Relaxed structures: R-3c Ni3C(10-14) on Fm-3m LaMg3(111)

4 cells of Ni3C(10-14) on 5 of LaMg3(111), with [1-210] along [1-21]; the film is strained by +0.6% and −2.4% in the plane and +0.8% along its normal. The learned potential PET-MAD placed the film on the substrate, for up to three pairs of terminations. DFT then relaxed up to 6 Å on each side of the interface, with the rest of the substrate held and the rest of the film rigid, and the same atoms of each slab alone.

The strained slab of R-3c Ni3C(10-14) alone (40 C and 120 Ni atoms), relaxed in r2SCAN+rVV10:
160
Lattice="0 9.1483 0 -13.2045 -4.5742 0 0 0 25.6" pbc="T T F"
Ni -7.094 -2.29 7.085
Ni -10.395 -0.167 7.085
Ni -3.791 -0.16 7.087
Ni -7.097 2.291 7.084
Ni -0.494 2.289 7.084
Ni -10.395 4.409 7.086
Ni -3.796 4.405 7.085
Ni -0.49 6.855 7.086
Ni -11.497 -2.744 7.796
Ni -8.192 0.293 7.796
Ni -1.588 0.292 7.796
Ni -11.493 1.829 7.797
Ni -4.896 1.831 7.797
Ni -8.193 4.865 7.796
Ni -1.593 4.864 7.795
Ni -4.892 6.403 7.797
Ni -9.137 -2.084 8.546
C -10.775 -1.236 8.456
C -7.474 -1.218 8.454
C -4.171 -1.235 8.454
Ni -12.439 -0.37 8.547
Ni -5.835 -0.371 8.548
Ni -9.137 2.49 8.549
Ni -2.536 2.489 8.547
C -10.774 3.339 8.457
C -4.173 3.338 8.458
C -7.474 3.357 8.458
C -0.873 3.356 8.457
Ni -12.437 4.203 8.548
Ni -5.836 4.205 8.549
Ni -2.534 7.064 8.546
C -0.871 7.929 8.454
Ni -10.094 0.308 9.422
Ni -3.49 0.308 9.423
Ni -6.794 1.812 9.422
Ni -0.192 1.812 9.422
Ni -10.094 4.884 9.422
Ni -3.492 4.883 9.422
Ni -6.793 6.388 9.423
Ni -0.19 6.386 9.423
Ni -11.104 -1.944 10.227
Ni -7.802 -0.507 10.226
Ni -11.103 2.631 10.228
Ni -4.502 2.63 10.229
Ni -7.802 4.067 10.228
Ni -1.2 4.067 10.227
Ni -4.501 7.205 10.227
Ni -1.199 8.641 10.226
C -10.458 -3.491 11.057
Ni -8.796 -2.688 11.075
Ni -12.098 0.238 11.075
Ni -5.496 0.238 11.075
C -7.157 1.04 11.058
C -0.555 1.04 11.058
C -10.458 1.083 11.056
C -3.856 1.083 11.057
Ni -8.796 1.885 11.076
Ni -2.194 1.886 11.076
Ni -12.098 4.812 11.075
Ni -5.496 4.812 11.076
C -7.157 5.615 11.059
C -0.555 5.614 11.058
C -3.856 5.658 11.056
Ni -2.194 6.46 11.075
Ni -13.06 -1.987 11.874
Ni -6.457 -1.986 11.874
Ni -9.763 -0.467 11.873
Ni -3.16 -0.467 11.873
Ni -13.06 2.588 11.874
Ni -6.458 2.587 11.874
Ni -9.763 4.107 11.873
Ni -3.161 4.107 11.873
Ni -10.787 -2.768 12.734
Ni -7.495 0.312 12.731
Ni -0.893 0.312 12.731
Ni -10.787 1.806 12.734
Ni -4.184 1.806 12.734
Ni -7.495 4.886 12.731
Ni -0.893 4.886 12.731
Ni -4.184 6.38 12.734
Ni -8.464 -2.043 13.555
C -10.118 -1.225 13.553
C -6.818 -1.224 13.553
Ni -11.771 -0.408 13.553
Ni -5.169 -0.408 13.553
Ni -8.464 2.531 13.555
Ni -1.862 2.531 13.555
C -10.118 3.349 13.553
C -6.818 3.35 13.553
C -3.516 3.349 13.553
C -0.215 3.35 13.553
Ni -11.771 4.166 13.553
Ni -5.169 4.167 13.553
Ni -1.862 7.105 13.555
C -3.516 7.923 13.553
C -0.215 7.924 13.553
Ni -12.735 -2.766 14.362
Ni -9.438 0.316 14.363
Ni -2.835 0.316 14.363
Ni -12.735 1.808 14.362
Ni -6.133 1.808 14.362
Ni -9.438 4.891 14.363
Ni -2.835 4.891 14.363
Ni -6.133 6.382 14.362
Ni -10.473 -1.971 15.227
Ni -7.174 -0.477 15.227
Ni -10.473 2.603 15.227
Ni -3.871 2.603 15.227
Ni -7.174 4.097 15.227
Ni -0.572 4.097 15.227
Ni -3.871 7.177 15.227
Ni -0.572 8.671 15.227
C -13.092 -3.51 16.042
Ni -8.142 -2.69 16.012
Ni -11.443 0.242 16.013
Ni -4.84 0.242 16.013
C -13.092 1.064 16.042
C -9.791 1.061 16.045
C -6.489 1.064 16.042
C -3.189 1.061 16.045
Ni -8.142 1.884 16.012
Ni -1.54 1.884 16.012
Ni -11.443 4.816 16.013
Ni -4.84 4.816 16.013
C -9.791 5.635 16.045
C -6.489 5.638 16.042
C -3.189 5.635 16.045
Ni -1.54 6.458 16.012
Ni -12.407 -1.998 16.899
Ni -5.805 -1.998 16.899
Ni -9.105 -0.451 16.899
Ni -2.502 -0.451 16.899
Ni -12.407 2.576 16.899
Ni -5.805 2.576 16.899
Ni -9.105 4.123 16.899
Ni -2.502 4.123 16.899
Ni -10.161 -2.778 17.718
Ni -6.863 0.33 17.714
Ni -0.26 0.33 17.714
Ni -10.161 1.796 17.718
Ni -3.559 1.796 17.718
Ni -6.863 4.904 17.714
Ni -0.26 4.904 17.714
Ni -3.559 6.37 17.718
Ni -7.791 -1.932 18.388
Ni -11.091 -0.516 18.387
Ni -4.489 -0.516 18.387
Ni -7.791 2.643 18.388
Ni -1.188 2.643 18.388
Ni -11.091 4.058 18.387
Ni -4.489 4.058 18.387
Ni -1.188 7.217 18.388
C -9.469 -1.283 18.513
C -12.772 -1.163 18.513
C -6.17 -1.163 18.513
C -9.469 3.291 18.513
C -2.867 3.291 18.513
C -12.772 3.411 18.513
C -6.17 3.411 18.513
C -2.867 7.866 18.513
